Relaxed structures from a DFT study of one triplet O2 molecule in phosphosilicate glass with one P to eight Si (modelled as Si32P4O74)

They can include metastable forms, forms that only their symmetry keeps from distorting, and reference structures, such as a clean host or a free molecule. Many lattices were held, and may come from another functional. Learned potentials proposed many of the starting structures, and made any amorphous part.

A cell of the film with one added O2 (76 O, 4 P and 32 Si atoms, net moment 2 μB), relaxed in r2SCAN+rVV10:
112
Lattice="11.5251 -0.2075 0.1174 -0.204 11.3472 0.2688 0.1155 0.2684 11.8634" pbc="T T T"
Si 1.628 0.355 0.262
O 1.075 5.954 0.317
O 9.004 0.098 0.353
Si 7.197 7.105 0.414
P 7.619 0.755 0.736
O 9.652 3.173 0.836
Si 3.098 2.793 1.244
O 7.877 5.894 1.23
O 1.616 10.261 1.243
O 2.04 1.561 1.267
O 7.3 8.439 1.351
O 6.5 10.93 1.45
O 2.421 4.177 1.746
Si 1.899 5.697 1.673
O 3.119 6.767 1.726
O 4.793 8.929 1.929
O 7.97 1.516 2.083
Si 6.313 9.457 2.137
O 4.295 2.482 2.302
Si 9.094 2.705 2.257
O 0.051 8.475 2.593
Si 8.369 5.6 2.734
Si 3.739 7.93 2.662
Si 1.235 9.581 2.651
O 0.859 5.942 2.872
O 9.793 6.309 2.913
O 8.446 3.991 2.97
O 10.293 2.117 3.155
O 2.544 8.845 3.253
Si 11.247 6.813 3.361
O 0.829 10.803 3.629
O 6.619 9.673 3.708
Si 4.654 2.799 3.842
O 7.282 6.087 3.845
O 4.478 7.203 3.891
O 5.405 4.217 3.98
O 5.647 1.692 4.455
O 0.86 2.927 4.508
Si 10.882 2.087 4.654
O 3.279 2.699 4.731
Si 6.447 5.105 4.849
O 11.261 6.875 4.964
O 11.025 0.551 5.153
Si 0.444 10.959 5.176
Si 6.595 9.648 5.329
P 2.048 3.331 5.458
Si 4.702 7.272 5.481
O 9.953 2.988 5.617
O 7.519 4.248 5.687
O 2.159 4.756 5.702
O -0.03 9.541 5.75
O 8.089 9.249 5.792
Si 6.237 1.243 5.893
O 5.551 5.964 5.894
O 5.554 8.561 5.873
O 7.765 1.717 6.136
O 6.101 10.991 6.072
O 1.725 11.392 6.076
O 3.253 7.477 6.173
Si 8.507 3.14 6.324
Si 11.312 7.782 6.264
O 1.834 2.442 6.751
O 9.889 7.719 7.017
O 5.317 1.904 7.066
O 1.002 7.473 7.082
Si 1.8 0.863 7.199
Si 8.811 8.918 7.193
P 2.48 7.27 7.502
O 10.937 5.098 7.622
O 9.507 10.296 7.69
O 0.408 0.453 7.938
O 8.746 3.542 7.866
O 0.14 4.388 7.859
O 2.984 0.506 8.204
O 2.823 6.071 8.241
O 7.767 8.442 8.311
O 2.78 8.586 8.332
Si 5.194 2.465 8.598
O 7.634 5.822 8.674
Si 10.614 10.533 8.823
O 3.823 3.295 8.91
O 6.41 3.444 8.931
Si 7.8 4.243 8.986
O 11.226 9.026 9.119
Si 7.304 7.276 9.301
O 5.697 7.42 9.454
Si 3.715 0.329 9.645
O 5.083 1.173 9.581
O 0.585 7.079 9.835
Si 2.962 8.865 9.933
O 3.927 10.127 10.106
O 9.935 11.023 10.181
Si 3.483 4.128 10.259
O 1.952 4.646 10.26
P 0.147 8.513 10.331
O 8.46 4.16 10.447
O 10.195 2.181 10.496
O 4.579 5.275 10.492
O 1.513 9.251 10.586
Si 0.821 5.689 10.716
Si 4.869 6.818 10.709
O 2.659 0.717 10.799
O 10.949 4.719 10.781
O 7.95 7.49 10.787
O 3.476 7.619 10.783
Si 10.302 0.703 11.127
Si 9.822 3.632 11.1
O 7.173 1.874 11.565
O 3.705 3.198 11.582
O 10.742 8.357 11.56
O 0.183 0.759 11.757
O 5.738 7.027 12.057

A cell of the film with one added O2 (76 O, 4 P and 32 Si atoms, net moment 2 μB), relaxed in r2SCAN+rVV10:
112
Lattice="11.5251 -0.2075 0.1174 -0.204 11.3472 0.2688 0.1155 0.2684 11.8634" pbc="T T T"
O 8.9 0.372 0.106
Si 1.604 0.346 0.222
O 1.051 5.982 0.255
Si 7.137 7.082 0.432
O 6.305 3.449 0.592
O 9.694 3.26 0.768
O 1.905 1.596 1.214
Si 2.97 2.82 1.227
O 7.831 5.847 1.199
O 1.649 10.282 1.232
O 7.23 8.355 1.436
P 8.345 0.121 1.548
Si 1.833 5.738 1.639
O 6.692 10.896 1.572
O 2.33 4.211 1.744
O 3.067 6.793 1.712
O 4.736 8.972 1.861
O 8.074 1.586 2.067
Si 9.186 2.788 2.207
Si 6.267 9.416 2.191
O 4.151 2.465 2.294
O 0.027 8.532 2.535
Si 3.701 7.969 2.629
Si 1.218 9.619 2.633
Si 8.341 5.633 2.711
O 8.986 10.659 2.684
O 0.765 5.985 2.808
O 9.72 6.42 2.881
O 8.508 4.033 2.954
O 10.425 2.217 3.059
O 2.51 8.863 3.249
Si 11.19 6.89 3.312
O 0.839 10.838 3.616
Si 4.588 2.803 3.812
O 7.23 6.089 3.808
O 6.401 9.589 3.784
O 5.369 4.211 3.885
O 4.474 7.27 3.858
O 5.589 1.692 4.418
O 0.853 2.995 4.517
Si 10.891 2.124 4.596
O 3.263 2.764 4.773
Si 6.381 5.102 4.787
O 11.241 6.953 4.913
O 11.021 0.594 5.109
Si 0.446 11.005 5.156
Si 6.471 9.624 5.393
O 9.888 2.991 5.515
P 2.023 3.408 5.473
Si 4.629 7.273 5.46
O 7.446 4.242 5.633
O 2.13 4.835 5.702
O 1.927 0.149 5.773
O 5.466 5.942 5.832
O 7.974 9.227 5.815
O 0.029 9.584 5.783
Si 6.172 1.258 5.867
O 5.45 8.538 5.991
O 7.701 1.728 6.128
O 3.146 7.449 6.095
O 6.006 11.001 6.096
Si 11.297 7.821 6.238
Si 8.463 3.15 6.251
O 1.786 2.539 6.774
O 5.246 1.95 7.021
O 9.862 7.753 6.967
O 0.925 7.404 7.079
Si 1.774 0.946 7.173
Si 8.773 8.935 7.174
P 2.425 7.265 7.455
O 9.477 10.332 7.602
O 8.764 3.6 7.776
O 0.375 0.516 7.878
O 2.949 0.596 8.191
O 2.834 6.104 8.225
O 2.727 8.611 8.245
O 7.8 8.461 8.357
Si 5.149 2.526 8.544
O 7.707 5.836 8.735
Si 10.571 10.601 8.739
O 6.393 3.49 8.845
O 3.783 3.343 8.885
Si 7.816 4.238 8.928
O 11.194 9.108 9.072
Si 7.32 7.29 9.33
O 5.706 7.389 9.43
Si 3.711 0.377 9.607
O 5.075 1.244 9.555
O 0.596 7.185 9.791
Si 2.954 8.921 9.836
O 3.941 10.172 9.981
O 9.854 11.14 10.058
Si 3.383 4.169 10.223
O 1.847 4.676 10.171
P 0.149 8.617 10.282
O 8.435 3.96 10.39
O 10.442 2.28 10.45
O 4.481 5.305 10.486
O 1.521 9.357 10.5
Si 0.771 5.775 10.642
O 10.847 4.895 10.66
Si 4.828 6.84 10.673
O 3.464 7.691 10.714
O 2.689 0.73 10.798
O 7.921 7.525 10.827
Si 10.335 0.774 11.02
Si 9.88 3.678 11.03
O 10.76 8.464 11.524
O 3.568 3.247 11.559
O 0.165 0.638 11.671
O 6.345 2.641 11.877
O 5.684 7.014 12.036

A cell of the film with one added O2 (76 O, 4 P and 32 Si atoms, net moment 2 μB), relaxed in r2SCAN+rVV10:
112
Lattice="11.5251 -0.2075 0.1174 -0.204 11.3472 0.2688 0.1155 0.2684 11.8634" pbc="T T T"
O 8.993 0.09 0.314
Si 1.637 0.365 0.252
O 1.047 5.933 0.328
Si 7.163 7.133 0.44
P 7.621 0.762 0.718
O 9.705 3.18 0.819
O 7.836 5.904 1.233
O 1.652 10.284 1.25
O 2.037 1.58 1.251
Si 3.114 2.796 1.261
O 7.279 8.455 1.392
O 6.505 10.947 1.468
O 2.449 4.19 1.743
Si 1.89 5.694 1.677
O 3.085 6.795 1.732
O 4.769 8.947 1.909
O 7.993 1.536 2.048
Si 9.121 2.717 2.235
Si 6.28 9.481 2.155
O 4.278 2.48 2.354
O 0.142 8.419 2.491
Si 1.263 9.576 2.64
Si 8.376 5.61 2.72
Si 3.735 7.945 2.663
O 8.466 4.001 2.946
O 0.854 5.895 2.888
O 9.807 6.315 2.857
O 10.303 2.115 3.147
O 9.382 10.48 3.213
Si 11.262 6.806 3.319
O 2.57 8.877 3.285
O 9.312 9.268 3.381
O 0.788 10.756 3.636
O 6.52 9.699 3.738
O 7.312 6.105 3.849
Si 4.656 2.836 3.883
O 4.487 7.214 3.884
O 5.403 4.262 3.99
O 5.677 1.748 4.484
O 0.878 2.898 4.49
Si 10.889 2.079 4.647
O 3.297 2.756 4.802
Si 6.46 5.142 4.854
O 11.24 6.944 4.912
O 11.026 0.544 5.159
Si 0.454 10.955 5.19
Si 6.519 9.671 5.36
P 2.018 3.353 5.476
Si 4.665 7.291 5.483
O 9.967 2.998 5.602
O 7.527 4.271 5.686
O 2.068 4.782 5.713
O 1.948 0.098 5.779
O 7.998 9.219 5.819
O 0.034 9.545 5.834
Si 6.255 1.287 5.924
O 5.575 6.021 5.895
O 5.433 8.626 5.905
O 3.191 7.424 6.147
O 6.103 11.035 6.102
O 7.777 1.763 6.21
Si 8.537 3.187 6.336
Si 11.3 7.776 6.261
O 1.779 2.476 6.775
O 9.856 7.712 6.975
O 5.308 1.926 7.08
O 0.937 7.343 7.079
Si 1.793 0.884 7.189
Si 8.78 8.908 7.189
P 2.432 7.21 7.485
O 9.498 10.285 7.66
O 0.412 0.419 7.914
O 8.828 3.661 7.852
O 2.981 0.547 8.192
O 2.832 6.038 8.24
O 2.7 8.55 8.298
O 7.772 8.452 8.344
Si 5.229 2.461 8.619
O 7.599 5.842 8.717
Si 10.609 10.508 8.794
O 3.878 3.311 8.943
O 6.484 3.403 8.918
Si 7.834 4.267 8.992
O 11.197 8.99 9.093
Si 7.283 7.3 9.333
O 5.676 7.462 9.471
Si 3.713 0.329 9.625
O 5.095 1.154 9.58
O 0.6 7.071 9.838
Si 2.919 8.857 9.891
O 3.895 10.114 10.042
O 9.947 11.004 10.159
Si 3.527 4.134 10.292
O 1.996 4.645 10.287
P 0.128 8.501 10.316
O 10.198 2.163 10.475
O 8.485 4.166 10.456
O 4.61 5.296 10.518
O 1.483 9.266 10.563
O 10.988 4.685 10.712
Si 0.843 5.678 10.71
Si 4.848 6.851 10.719
O 2.671 0.721 10.791
O 7.921 7.522 10.818
O 3.435 7.62 10.759
Si 10.308 0.685 11.105
Si 9.854 3.622 11.079
O 7.161 1.87 11.547
O 10.718 8.338 11.541
O 3.759 3.2 11.611
O 0.187 0.742 11.746
O 5.699 7.081 12.076

A cell of the film with one added O2 (76 O, 4 P and 32 Si atoms, net moment 2 μB), relaxed in r2SCAN+rVV10:
112
Lattice="11.5251 -0.2075 0.1174 -0.204 11.3472 0.2688 0.1155 0.2684 11.8634" pbc="T T T"
Si 1.643 0.366 0.201
O 1.088 5.937 0.24
O 9.014 0.068 0.282
Si 7.198 7.117 0.331
P 7.633 0.741 0.656
O 9.676 3.16 0.759
O 7.867 5.891 1.133
O 2.113 1.534 1.225
Si 3.131 2.8 1.206
O 1.575 10.26 1.167
O 7.314 8.444 1.274
O 6.491 10.927 1.357
Si 1.911 5.682 1.597
O 3.186 6.691 1.64
O 2.373 4.147 1.686
O 4.799 8.916 1.869
O 7.986 1.493 2.005
Si 6.32 9.455 2.057
Si 9.096 2.697 2.176
O 4.331 2.577 2.284
O -0.021 8.483 2.496
Si 8.366 5.586 2.631
Si 3.746 7.891 2.571
Si 1.196 9.551 2.56
O 0.893 5.986 2.8
O 9.815 6.242 2.792
O 8.41 3.974 2.869
O 10.294 2.125 3.088
O 2.484 8.743 3.104
Si 11.233 6.81 3.268
O 3.762 11.284 3.377
O 6.663 9.684 3.617
O 0.831 10.748 3.584
O 7.31 6.119 3.749
Si 4.69 2.869 3.831
O 4.484 7.225 3.835
O 5.4 4.304 3.99
O 5.74 1.798 4.42
O 0.905 2.856 4.418
O 3.895 10.728 4.46
Si 10.901 2.076 4.579
O 3.325 2.714 4.734
Si 6.491 5.182 4.806
O 11.213 6.887 4.869
O 11.003 0.529 5.07
Si 0.432 10.938 5.124
Si 6.645 9.677 5.238
P 2.044 3.324 5.402
Si 4.72 7.342 5.42
O 10.018 3.027 5.54
O 7.587 4.33 5.622
O 2.099 4.756 5.621
O 8.116 9.191 5.701
O 0 9.517 5.736
Si 6.328 1.301 5.844
O 5.522 8.673 5.788
O 5.635 6.082 5.852
O 6.273 11.06 5.97
O 1.702 11.419 6.016
O 3.259 7.497 6.107
O 7.827 1.821 6.153
Si 11.312 7.747 6.199
Si 8.59 3.239 6.272
O 1.801 2.462 6.711
O 5.35 1.865 7.017
O 0.988 7.352 6.988
O 9.895 7.683 6.968
Si 1.787 0.875 7.146
Si 8.82 8.89 7.119
P 2.476 7.233 7.421
O 9.511 10.269 7.626
O 8.877 3.699 7.793
O 0.405 0.435 7.885
O 2.984 0.529 8.14
O 2.879 6.048 8.152
O 7.75 8.441 8.22
O 2.707 8.56 8.261
Si 5.262 2.427 8.549
O 7.567 5.833 8.623
O 6.526 3.362 8.836
Si 10.621 10.5 8.76
O 3.914 3.287 8.87
Si 7.849 4.271 8.919
O 11.228 8.988 9.041
Si 7.274 7.299 9.228
O 5.671 7.474 9.387
O 5.107 1.133 9.525
Si 3.719 0.318 9.574
O 0.599 7.044 9.754
Si 2.928 8.844 9.857
O 3.897 10.104 10.014
O 9.972 10.98 10.136
Si 3.547 4.124 10.209
O 2.017 4.64 10.183
P 0.135 8.47 10.256
O 10.149 2.153 10.405
O 8.495 4.203 10.388
O 4.638 5.281 10.423
O 1.489 9.225 10.535
Si 0.86 5.658 10.634
Si 4.866 6.837 10.639
O 2.676 0.714 10.738
O 11.014 4.645 10.678
O 7.94 7.514 10.703
O 3.45 7.598 10.705
Si 9.842 3.615 11.021
Si 10.312 0.691 11.059
O 7.205 1.872 11.485
O 3.754 3.214 11.548
O 10.715 8.29 11.472
O 0.201 0.827 11.694
O 5.734 7.063 11.984

A cell of the film with one added O2 (76 O, 4 P and 32 Si atoms, net moment 2 μB), relaxed in r2SCAN+rVV10:
112
Lattice="11.5251 -0.2075 0.1174 -0.204 11.3472 0.2688 0.1155 0.2684 11.8634" pbc="T T T"
O 5.572 6.817 0.233
Si 1.552 0.397 0.32
O 1.023 5.923 0.345
O 8.916 0.079 0.362
Si 7.153 7.146 0.433
P 7.557 0.776 0.767
O 9.649 3.158 0.854
O 7.831 5.932 1.247
O 2.001 1.595 1.317
Si 3.077 2.811 1.307
O 1.559 10.301 1.287
O 7.264 8.488 1.357
O 6.417 10.969 1.487
Si 1.857 5.709 1.702
O 2.411 4.204 1.794
O 3.061 6.8 1.75
O 4.755 8.944 1.981
O 7.943 1.523 2.11
Si 6.272 9.485 2.162
Si 9.068 2.715 2.277
O 4.243 2.49 2.398
O 0.012 8.48 2.585
Si 8.326 5.62 2.746
Si 3.689 7.948 2.699
Si 1.183 9.596 2.683
O 0.813 5.95 2.898
O 9.75 6.324 2.933
O 8.411 4.009 2.966
O 10.253 2.124 3.193
O 2.496 8.87 3.286
Si 11.204 6.829 3.375
O 6.616 9.696 3.725
O 0.75 10.789 3.682
Si 4.613 2.825 3.934
O 7.241 6.108 3.858
O 4.408 7.209 3.932
O 5.368 4.244 4.046
O 5.619 1.727 4.542
O 0.837 2.897 4.533
Si 10.845 2.086 4.69
O 3.253 2.751 4.849
Si 6.421 5.144 4.889
O 11.226 6.92 4.973
O 10.966 0.547 5.201
Si 0.399 10.963 5.234
Si 6.591 9.662 5.344
P 1.976 3.355 5.521
Si 4.658 7.31 5.517
O 9.937 3.015 5.646
O 7.512 4.3 5.719
O 1.891 0.1 5.83
O 2.03 4.784 5.756
O 8.074 9.209 5.802
O 5.537 6.02 5.932
O 5.496 8.62 5.874
O -0.017 9.543 5.86
Si 6.237 1.262 5.965
O 6.165 11.018 6.098
O 7.742 1.789 6.242
O 3.216 7.506 6.23
Si 11.292 7.769 6.31
Si 8.506 3.207 6.375
O 1.732 2.479 6.822
O 5.284 1.843 7.15
O 0.95 7.368 7.118
O 9.862 7.688 7.05
Si 1.74 0.888 7.237
Si 8.777 8.883 7.214
P 2.437 7.251 7.549
O 9.462 10.258 7.74
O 8.795 3.667 7.895
O 0.36 0.423 7.963
O 2.926 0.545 8.243
O 2.844 6.071 8.286
O 7.704 8.404 8.298
O 2.664 8.582 8.386
Si 5.186 2.434 8.669
O 7.503 5.814 8.731
Si 10.583 10.493 8.861
O 3.853 3.326 8.962
O 6.461 3.35 8.961
Si 7.785 4.254 9.029
O 11.185 8.98 9.144
Si 7.222 7.285 9.328
O 7.133 11.173 9.281
O 5.621 7.476 9.493
Si 3.617 0.348 9.699
O 4.994 1.176 9.681
O 0.55 7.042 9.86
Si 2.866 8.863 9.985
O 3.809 10.14 10.156
O 9.956 10.973 10.247
Si 3.496 4.137 10.319
O 1.963 4.638 10.294
O 6.931 10.502 10.284
P 0.075 8.462 10.364
O 10.095 2.146 10.498
O 8.442 4.194 10.493
O 4.579 5.297 10.557
Si 0.804 5.654 10.735
O 1.421 9.22 10.664
O 2.54 0.752 10.827
O 10.959 4.643 10.758
Si 4.816 6.853 10.754
O 7.891 7.512 10.8
O 3.405 7.619 10.825
Si 9.794 3.61 11.115
Si 10.242 0.689 11.169
O 7.12 1.916 11.609
O 3.708 3.209 11.649
O 10.64 8.272 11.568
O 11.623 0.608 11.977

A cell of the film with one added O2 (76 O, 4 P and 32 Si atoms, net moment 2 μB), relaxed in r2SCAN+rVV10:
112
Lattice="11.5615 0.1275 0.0346 0.1273 11.7925 -0.2104 0.0342 -0.2102 11.7808" pbc="T T T"
O 4.955 10.501 0.226
O 9.965 3.634 0.349
O 9.386 8.385 0.285
O 1.738 10.728 0.875
O 7.217 1.169 1.067
O 3.681 3.734 1.306
O 11.033 6.625 1.289
O 1.546 5.255 1.533
O 5.724 8.21 1.58
Si 5.051 9.691 1.596
O 6.341 1.77 1.678
Si 9.779 7.643 1.659
Si 9.83 3.506 1.947
O 3.906 6.356 2.047
Si 3.055 4.987 2.144
O 8.614 6.708 2.231
O 3.585 9.447 2.228
O 8.376 4.079 2.34
P 0.26 5.669 2.334
Si 2.2 10.268 2.344
O 10.008 2.01 2.49
O 11.026 4.444 2.535
O 5.947 10.727 2.483
O 6.309 5.746 2.638
Si 5.286 6.997 2.592
O 10.177 8.655 2.811
O 10.584 11.243 2.805
Si 7.867 5.49 2.963
O 1.028 9.391 2.987
O 2.542 11.542 3.267
Si 11.049 9.82 3.447
Si 10.376 0.929 3.643
O 0.471 6.346 3.603
O 2.884 4.672 3.7
O 8.075 10.117 3.755
P 6.774 10.77 3.794
O 5.222 7.658 4.079
O 0.277 1.137 4.192
O 2.697 2.205 4.214
O 6.687 0.519 4.306
Si 1.852 0.864 4.474
O 8.139 5.393 4.551
O 9.259 1.004 4.821
Si 2.386 3.659 4.838
O 5.797 10.169 4.86
O 10.993 9.937 5.062
O 7.478 2.915 5.199
Si 7.747 1.33 5.257
O 0.834 3.736 5.267
Si 5.591 8.608 5.332
Si 8.325 4.236 5.678
O 9.877 3.822 5.79
O 1.841 9.106 5.787
O 2.053 0.478 6.032
O 6.918 8.092 6.08
O 3.251 3.952 6.168
O 2.887 6.592 6.155
Si 0.384 9.612 6.319
Si 11.311 3.465 6.442
O 4.379 8.709 6.374
Si 2.878 8.159 6.58
O 7.335 0.752 6.75
O 11.521 1.932 6.926
Si 3.546 5.33 6.94
O 7.704 4.825 7.043
O 5.151 5.467 7.014
O 0.442 10.984 7.198
Si 1.023 0.652 7.283
O 11.423 8.574 7.319
O 9.098 7.548 7.445
Si 7.563 8.003 7.557
O 11.576 4.372 7.742
O 8.851 2.343 7.936
Si 6.476 5.384 7.923
P 7.834 1.315 8.126
O 2.486 8.27 8.13
Si 10.406 7.879 8.326
O 7.495 9.414 8.31
O 2.927 5.285 8.415
O 6.791 6.884 8.438
O 1.861 1.07 8.61
O 8.201 0.044 8.93
O 6.561 1.864 8.886
O 10.985 6.544 8.988
O 6.245 4.46 9.224
Si 11.278 4.985 9.181
Si 7.555 10.571 9.413
O 10.103 8.857 9.562
Si 2.643 8.444 9.707
O 6.04 10.963 9.739
O 9.981 4.276 9.877
Si 2.468 5.448 9.943
Si 6.534 3.086 9.994
O 4.131 9.039 9.95
O 1.013 4.745 10.109
O 3.603 11.609 10.105
Si 2.252 0.86 10.169
O 10.062 1.717 10.305
O 1.51 9.433 10.278
O 2.452 6.998 10.396
Si 4.681 10.479 10.441
P 9.546 3.013 10.697
O 7.97 3.153 10.767
O 8.333 10.203 10.779
O 0.964 0.229 10.91
O 2.756 2.216 10.902
O 3.559 4.716 10.856
Si 9.715 9.384 11.028
O 5.35 2.803 11.052
Si 0.904 10.538 11.3
Si 3.844 3.263 11.483
O 10.912 10.307 11.598

A cell of the film with one added O2 (76 O, 4 P and 32 Si atoms, net moment 2 μB), relaxed in r2SCAN+rVV10:
112
Lattice="11.5615 0.1275 0.0346 0.1273 11.7925 -0.2104 0.0342 -0.2102 11.7808" pbc="T T T"
O 4.944 10.507 0.237
O 9.375 8.401 0.311
O 9.931 3.706 0.371
O 1.715 10.767 0.895
O 7.244 1.185 1.065
O 3.671 3.74 1.325
O 11.037 6.655 1.313
O 1.538 5.262 1.554
O 5.713 8.228 1.605
Si 5.029 9.704 1.611
O 6.316 1.728 1.653
Si 9.77 7.656 1.683
Si 9.818 3.533 1.969
O 3.899 6.365 2.064
Si 3.049 4.996 2.162
O 8.615 6.704 2.245
O 3.557 9.45 2.224
O 8.361 4.08 2.39
P 0.257 5.691 2.357
Si 2.18 10.284 2.356
O 10.021 2.031 2.485
O 5.904 10.751 2.508
O 11.009 4.476 2.561
Si 5.273 7.013 2.615
O 6.301 5.766 2.667
O 10.153 8.665 2.843
O 10.554 11.257 2.808
Si 7.857 5.502 2.994
O 1.003 9.412 2.996
O 2.543 11.546 3.288
Si 11.026 9.841 3.46
Si 10.366 0.945 3.641
O 0.479 6.367 3.625
O 2.882 4.68 3.72
O 8.041 10.133 3.763
P 6.743 10.79 3.814
O 5.198 7.677 4.1
O 0.268 1.133 4.199
O 2.685 2.213 4.23
O 6.664 0.538 4.329
Si 1.844 0.87 4.488
O 8.127 5.419 4.584
O 9.243 1.033 4.813
Si 2.37 3.667 4.852
O 5.771 10.189 4.885
O 10.974 9.971 5.075
O 7.464 2.935 5.221
Si 7.734 1.349 5.269
O 0.812 3.743 5.263
Si 5.566 8.626 5.354
Si 8.311 4.253 5.703
O 9.863 3.841 5.816
O 1.814 9.118 5.802
O 2.043 0.486 6.047
O 6.895 8.114 6.102
O 3.216 3.961 6.193
O 2.856 6.604 6.173
Si 0.36 9.632 6.333
O 4.352 8.721 6.394
Si 11.302 3.479 6.452
Si 2.849 8.172 6.597
O 7.341 0.77 6.766
O 11.513 1.945 6.934
Si 3.53 5.345 6.948
O 5.138 5.481 6.985
O 7.69 4.831 7.072
O 0.428 11.001 7.217
Si 1.013 0.666 7.296
O 11.385 8.597 7.327
O 9.067 7.554 7.473
Si 7.534 8.013 7.58
O 11.59 4.384 7.749
Si 6.444 5.393 7.924
O 8.868 2.345 7.962
P 7.844 1.324 8.146
O 2.452 8.286 8.146
Si 10.382 7.89 8.341
O 7.466 9.418 8.343
O 2.95 5.309 8.439
O 6.753 6.89 8.45
O 1.852 1.088 8.623
O 8.2 0.043 8.94
O 6.573 1.875 8.908
O 10.975 6.554 8.989
O 6.182 4.464 9.215
Si 11.28 4.998 9.187
Si 7.541 10.585 9.435
O 10.086 8.86 9.585
Si 2.632 8.465 9.72
O 6.03 10.994 9.759
O 9.99 4.276 9.878
O 4.121 9.066 9.944
Si 6.51 3.107 10.002
Si 2.471 5.471 9.961
O 1.014 4.77 10.116
O 3.59 11.631 10.128
Si 2.237 0.879 10.183
O 1.503 9.451 10.305
O 9.995 1.726 10.383
O 2.454 7.02 10.415
Si 4.67 10.5 10.453
P 9.515 3.05 10.727
O 7.943 3.229 10.774
O 8.317 10.212 10.801
O 0.944 0.247 10.914
O 2.735 2.237 10.917
O 3.55 4.735 10.886
Si 9.7 9.396 11.049
O 5.332 2.81 11.062
Si 0.887 10.56 11.316
Si 3.83 3.276 11.5
O 10.897 10.323 11.61

A cell of the film with one added O2 (76 O, 4 P and 32 Si atoms, net moment 2 μB), relaxed in r2SCAN+rVV10:
112
Lattice="11.5615 0.1275 0.0346 0.1273 11.7925 -0.2104 0.0342 -0.2102 11.7808" pbc="T T T"
O 4.913 10.414 0.201
O 9.958 3.668 0.347
O 9.425 8.42 0.335
O 1.743 10.755 0.882
O 3.691 3.733 1.315
O 11.055 6.652 1.331
O 1.547 5.24 1.557
Si 5.019 9.682 1.609
Si 9.787 7.652 1.701
O 5.727 8.223 1.663
Si 9.821 3.515 1.944
O 3.908 6.353 2.065
Si 3.063 4.981 2.157
O 8.616 6.699 2.226
O 3.554 9.422 2.234
O 8.361 4.074 2.343
Si 2.181 10.261 2.347
P 0.268 5.668 2.364
O 10.009 2.016 2.476
O 11.008 4.456 2.546
O 5.88 10.78 2.461
Si 5.274 6.994 2.645
O 6.306 5.752 2.687
O 10.549 11.239 2.787
O 10.146 8.639 2.889
Si 7.868 5.489 2.973
O 0.993 9.389 2.968
O 2.536 11.517 3.286
Si 11.027 9.833 3.457
Si 10.359 0.926 3.629
O 0.493 6.325 3.641
O 2.906 4.659 3.715
O 8.009 10.128 3.718
P 6.716 10.796 3.771
O 5.181 7.639 4.135
O 0.262 1.109 4.191
O 2.682 2.19 4.199
O 6.648 0.54 4.299
Si 1.84 0.85 4.475
O 8.168 5.395 4.556
O 9.234 1.002 4.799
Si 2.37 3.64 4.83
O 5.735 10.184 4.832
O 10.993 9.998 5.068
Si 7.726 1.332 5.247
O 7.471 2.919 5.192
O 0.809 3.713 5.225
Si 5.559 8.633 5.349
Si 8.335 4.226 5.673
O 9.878 3.799 5.795
O 1.812 9.088 5.782
O 2.055 0.478 6.034
O 2.886 6.582 6.146
O 6.91 8.164 6.087
O 3.185 3.925 6.192
Si 0.371 9.626 6.327
Si 11.319 3.457 6.432
O 4.352 8.722 6.402
Si 2.854 8.148 6.578
O 7.324 0.752 6.742
O 11.532 1.93 6.934
Si 3.55 5.313 6.914
O 5.162 5.394 6.899
O 7.726 4.805 7.045
O 0.464 10.985 7.224
Si 1.037 0.655 7.293
O 11.359 8.598 7.306
O 9.056 7.527 7.487
Si 7.523 7.994 7.57
O 11.615 4.38 7.716
O 8.868 2.312 7.935
Si 6.449 5.339 7.863
P 7.846 1.289 8.123
O 2.421 8.242 8.12
Si 10.382 7.876 8.334
O 3.018 5.313 8.424
O 6.708 6.848 8.37
O 7.453 9.364 8.392
O 1.885 1.083 8.61
O 8.215 -0.003 8.896
O 6.587 1.83 8.91
O 10.999 6.544 8.966
O 6.19 4.414 9.16
Si 11.316 4.99 9.158
Si 7.563 10.563 9.442
O 10.097 8.836 9.589
Si 2.655 8.454 9.684
O 4.149 9.066 9.839
O 6.063 10.996 9.783
O 10.033 4.261 9.858
Si 2.519 5.468 9.94
Si 6.536 3.083 9.983
O 1.059 4.769 10.076
O 3.62 11.623 10.117
Si 2.274 0.876 10.17
O 10.031 1.708 10.339
O 1.545 9.448 10.289
O 2.503 7.016 10.402
Si 4.687 10.475 10.422
P 9.55 3.028 10.694
O 7.978 3.21 10.737
O 8.356 10.223 10.806
O 0.982 0.248 10.905
O 2.777 2.234 10.897
O 3.588 4.73 10.874
O 6.931 7.334 11.019
Si 9.733 9.397 11.049
O 5.377 2.807 11.072
Si 0.926 10.557 11.298
O 7.046 6.185 11.425
Si 3.868 3.272 11.492
O 10.935 10.328 11.587
